Relaxed structures: Fe(110) on BeO(10−10) (wurtzite structure)

The metal film is strained to fit the substrate, and the learned potential PET-MAD placed it. DFT then relaxed the substrate's upper half and the film's two nearest planes, with the rest of the film rigid.

The substrate's slab alone (32 Be and 32 O atoms), relaxed in r2SCAN+rVV10:
64
Lattice="2.6867 4.3624 0 -8.06 4.3624 0 0 0 26.3159" pbc="T T F"
O -2.688 2.053 5.5
O -0.001 2.053 5.5
O -5.374 6.415 5.5
O -2.688 6.415 5.5
Be -5.374 3.52 5.75
Be -2.687 3.52 5.75
Be 0 3.52 5.75
Be -5.374 7.883 5.75
Be -1.344 1.495 6.079
Be -6.717 5.857 6.079
Be -4.031 5.857 6.079
Be -1.344 5.857 6.079
O -6.718 4.211 6.15
O -4.031 4.211 6.15
O -1.344 4.211 6.15
O 1.342 4.211 6.15
O -1.343 1.653 7.819
Be -6.717 4.408 7.84
Be -4.03 4.408 7.84
Be -1.344 4.408 7.84
Be 1.343 4.408 7.84
O -6.717 6.016 7.819
O -4.03 6.016 7.819
O -1.343 6.016 7.819
Be -2.687 2.186 8.544
Be 0 2.186 8.544
O -5.373 3.834 8.544
O -2.687 3.834 8.544
O 0 3.834 8.544
Be -5.373 6.549 8.544
Be -2.687 6.549 8.544
O -5.373 8.196 8.544
Be -0.003 0.004 10.136
O -2.689 1.651 10.136
O -0.003 1.651 10.136
Be -5.376 4.367 10.136
Be -2.689 4.367 10.136
Be -0.003 4.367 10.136
O -5.376 6.013 10.136
O -2.689 6.013 10.136
Be -4.033 2.225 10.828
Be -1.346 2.225 10.828
Be 1.341 2.225 10.828
O -6.719 3.831 10.846
O -4.033 3.831 10.846
O -1.346 3.831 10.846
O 1.341 3.831 10.846
Be -4.033 6.587 10.828
O -1.347 2.027 12.523
O -6.72 6.389 12.523
O -4.034 6.389 12.523
O -1.347 6.389 12.523
Be -6.721 3.671 12.6
Be -4.034 3.671 12.6
Be -1.347 3.671 12.6
Be 1.339 3.671 12.6
Be -0.004 1.335 12.916
Be -5.377 5.698 12.916
Be -2.69 5.698 12.916
Be -0.004 5.698 12.916
O -5.377 4.232 13.167
O -2.691 4.232 13.167
O -0.004 4.232 13.167
O -5.377 8.594 13.167

The strained film alone (32 Fe atoms), relaxed in r2SCAN+rVV10:
32
Lattice="2.6867 4.3624 0 -8.06 4.3624 0 0 0 26.3159" pbc="T T F"
Fe 0.28 1.247 15.445
Fe -2.071 1.793 15.445
Fe 1.623 3.428 15.445
Fe -0.728 3.974 15.445
Fe -3.079 4.519 15.445
Fe -5.429 5.064 15.445
Fe -1.735 6.7 15.445
Fe -4.086 7.245 15.445
Fe -0.228 2.611 17.411
Fe -2.579 3.156 17.411
Fe -4.93 3.702 17.411
Fe -7.281 4.247 17.411
Fe 1.115 4.792 17.411
Fe -1.236 5.338 17.411
Fe -3.587 5.883 17.411
Fe -5.938 6.428 17.411
Fe 0.253 1.243 19.421
Fe -2.098 1.788 19.421
Fe 1.596 3.424 19.421
Fe -0.755 3.969 19.421
Fe -3.105 4.515 19.421
Fe -5.456 5.06 19.421
Fe -1.762 6.696 19.421
Fe -4.113 7.241 19.421
Fe -0.251 2.606 21.439
Fe -2.602 3.151 21.439
Fe -4.952 3.697 21.439
Fe -7.303 4.242 21.439
Fe 1.093 4.787 21.439
Fe -1.258 5.333 21.439
Fe -3.609 5.878 21.439
Fe -5.96 6.423 21.439
